Relaxed surfaces of WTa2Ni9 (I4/mmm)

Miller indices refer to the conventional cell with roughly a = 3.6 Å, c = 22.0 Å. A slab's termination, or an adsorbate's site, needn't be the most stable one. Unless it was free, the lattice is the bulk crystal's, which may come from another functional.

A (116) slab (45 Ni, 10 Ta and 5 W atoms), relaxed in r2SCAN:
60
Lattice="5.0663 0 0 0 13.447 0 0 0 23.3042" pbc="T T F"
Ni 2.533 4.47 7.431
Ni 2.533 9.007 7.443
Ni 2.533 0.003 7.486
Ni 1.298 2.206 7.505
Ni 3.768 2.206 7.505
Ta 0 4.464 7.527
Ni 1.314 6.739 7.504
Ni 3.753 6.739 7.504
Ta 0 8.959 7.537
Ni 1.301 11.26 7.539
Ni 3.766 11.26 7.539
W 0 -0.001 7.614
Ni 0 3.037 9.543
Ta 2.533 3.067 9.51
Ni 0 7.552 9.547
Ta 2.533 7.563 9.505
W 2.533 12.033 9.52
Ni 1.268 0.769 9.585
Ni 3.799 0.769 9.585
Ni 1.261 5.281 9.564
Ni 3.805 5.281 9.564
Ni 1.26 9.802 9.593
Ni 3.807 9.802 9.593
Ni 0 12.021 9.578
Ta 0 6.1 11.635
Ni 2.533 6.112 11.645
Ni 1.275 12.792 11.646
Ni 3.791 12.792 11.646
Ta 0 1.62 11.669
Ni 2.533 1.609 11.659
Ni 1.275 3.86 11.652
Ni 3.791 3.86 11.652
Ni 1.275 8.376 11.658
Ni 3.791 8.376 11.658
W 0 10.584 11.652
Ni 2.533 10.584 11.652
Ni 1.261 2.44 13.74
Ni 3.805 2.44 13.74
Ni 1.268 6.952 13.719
Ni 3.799 6.952 13.719
Ni 0 9.147 13.726
Ni 1.26 11.366 13.711
Ni 3.807 11.366 13.711
Ni 0 0.168 13.758
Ta 2.533 0.158 13.799
Ni 0 4.684 13.761
Ta 2.533 4.654 13.795
W 2.533 9.134 13.784
W 0 7.721 15.691
Ni 1.314 0.981 15.8
Ni 3.753 0.981 15.8
Ta 0 3.257 15.778
Ni 1.298 5.515 15.799
Ni 3.768 5.515 15.799
Ni 2.533 7.718 15.818
Ni 1.301 9.907 15.765
Ni 3.766 9.907 15.765
Ta 0 12.209 15.767
Ni 2.533 3.251 15.873
Ni 2.533 12.161 15.861

A (001) slab (9 Ni, 2 Ta and 1 W atoms), relaxed in r2SCAN with the first 4 atoms held:
12
Lattice="3.5824 0 0 0 3.5824 0 0 0 24.122" pbc="T T F"
Ta 0 0 11.172
Ni 1.791 1.791 11.182
Ni 1.791 0 13.054
Ni 0 1.791 13.054
Ta 1.791 1.791 7.415
Ni 0 0 7.593
Ni 1.791 0 9.304
Ni 0 1.791 9.304
Ni 0 0 14.901
W 1.791 1.791 14.87
Ni 1.791 0 16.555
Ni 0 1.791 16.555

A (118) slab (54 Ni, 12 Ta and 6 W atoms), relaxed in r2SCAN with the first 28 atoms held:
72
Lattice="5.0663 0 0 2.5332 15.0247 0 0 0 25.7953" pbc="T T F"
Ni 3.8 12.09 10.864
Ni 6.333 12.09 10.864
Ni 2.533 14.326 11.191
Ta 5.066 14.333 11.197
Ni 1.267 1.533 11.514
Ni 3.8 1.533 11.514
Ta 2.533 3.758 11.831
Ni 5.066 3.765 11.837
Ni 1.267 6.001 12.164
Ni 3.8 6.001 12.164
W 2.533 8.191 12.449
Ni 5.066 8.191 12.449
Ni 3.8 10.381 12.734
Ni 6.333 10.381 12.734
Ta 2.533 12.625 13.068
Ni 5.066 12.617 13.061
Ni 3.8 14.849 13.384
Ni 6.333 14.849 13.384
Ta 5.066 2.049 13.701
Ni 2.533 2.057 13.708
Ni 1.267 4.293 14.035
Ni 3.8 4.293 14.035
Ni 2.533 6.483 14.32
W 5.066 6.483 14.32
Ni 3.8 8.673 14.605
Ni 6.333 8.673 14.605
Ni 2.533 10.909 14.932
Ta 5.066 10.916 14.938
Ta 2.533 2.783 7.616
Ni 5.066 2.95 7.563
Ni 1.245 5.015 7.842
Ni 3.821 5.015 7.842
Ni 5.066 7.227 8.081
Ta 2.533 7.198 8.152
Ni 3.836 9.443 8.457
Ni 6.296 9.443 8.457
Ni 5.066 11.609 8.694
W 2.533 11.59 8.816
Ni 3.836 13.793 9.045
Ni 6.297 13.793 9.045
Ta 5.066 1.007 9.174
Ni 2.533 1.006 9.281
Ni 1.268 3.217 9.687
Ni 3.798 3.217 9.687
Ta 5.066 5.514 9.931
Ni 2.533 5.493 9.961
Ni 3.792 7.714 10.306
Ni 6.341 7.714 10.306
W 5.066 9.937 10.526
Ni 2.533 9.911 10.577
Ni 3.791 13.156 15.238
Ni 6.342 13.156 15.238
Ta 2.533 0.305 15.624
Ni 5.066 0.346 15.601
Ni 1.275 2.59 15.86
Ni 3.792 2.59 15.86
Ni 5.066 4.798 16.18
W 2.533 4.782 16.265
Ni 1.25 6.964 16.459
Ni 3.816 6.964 16.459
Ta 2.533 9.223 16.75
Ni 5.066 9.201 16.804
Ni 3.848 11.417 17.06
Ni 6.285 11.417 17.06
Ta 2.533 13.65 17.382
Ni 5.066 13.633 17.466
Ni 1.304 0.844 17.738
Ni 3.762 0.844 17.738
W 5.066 3.018 17.878
Ni 2.533 3.023 18.067
Ni 1.273 5.118 18.261
Ni 3.794 5.118 18.261

A (114) slab (45 Ni, 10 Ta and 5 W atoms), relaxed in r2SCAN with the first 24 atoms held:
60
Lattice="5.0663 0 0 2.5332 12.1958 0 0 0 26.0442" pbc="T T F"
W 2.533 10.091 10.906
Ni 5.066 10.091 10.906
Ni 3.8 7.919 11.307
Ni 6.333 7.919 11.307
Ta 2.533 5.682 11.677
Ni 5.066 5.691 11.681
Ni 1.267 3.467 12.058
Ni 3.8 3.467 12.058
Ni 5.066 1.244 12.435
Ta 2.533 1.252 12.44
Ni 3.8 11.211 12.81
Ni 6.333 11.211 12.81
Ni 2.533 9.039 13.211
W 5.066 9.039 13.211
Ni 3.8 6.867 13.611
Ni 6.333 6.867 13.611
Ni 2.533 4.638 13.986
Ta 5.066 4.629 13.982
Ni 1.267 2.415 14.363
Ni 3.8 2.415 14.363
Ni 2.533 0.191 14.74
Ta 5.066 0.2 14.744
Ni 3.8 10.159 15.114
Ni 6.333 10.159 15.114
Ni 1.267 5.443 7.622
Ni 3.799 5.443 7.622
Ni 5.066 3.299 7.783
Ta 2.533 3.281 7.929
Ni 1.228 1.095 8.258
Ni 3.838 1.095 8.258
Ni 2.533 11.135 8.628
W 5.066 11.15 8.734
Ni 3.764 9.011 9.036
Ni 6.369 9.011 9.036
Ni 2.533 6.819 9.258
Ta 5.066 6.751 9.39
Ni 1.277 4.497 9.804
Ni 3.789 4.497 9.804
Ni 2.533 2.261 10.139
Ta 5.066 2.312 10.078
Ni 1.265 0.053 10.546
Ni 3.801 0.053 10.546
Ni 5.066 7.989 15.509
W 2.533 7.979 15.575
Ni 1.27 5.826 15.88
Ni 3.797 5.826 15.88
Ta 2.533 3.543 16.319
Ni 5.066 3.592 16.29
Ni 1.258 1.321 16.734
Ni 3.808 1.321 16.734
Ta 5.066 11.327 16.995
Ni 2.533 11.281 17.051
Ni 3.767 9.088 17.391
Ni 6.365 9.088 17.391
W 5.066 6.941 17.691
Ni 2.533 6.944 17.818
Ni 1.291 4.776 18.145
Ni 3.775 4.776 18.145
Ta 5.066 2.611 18.44
Ni 2.533 2.649 18.557
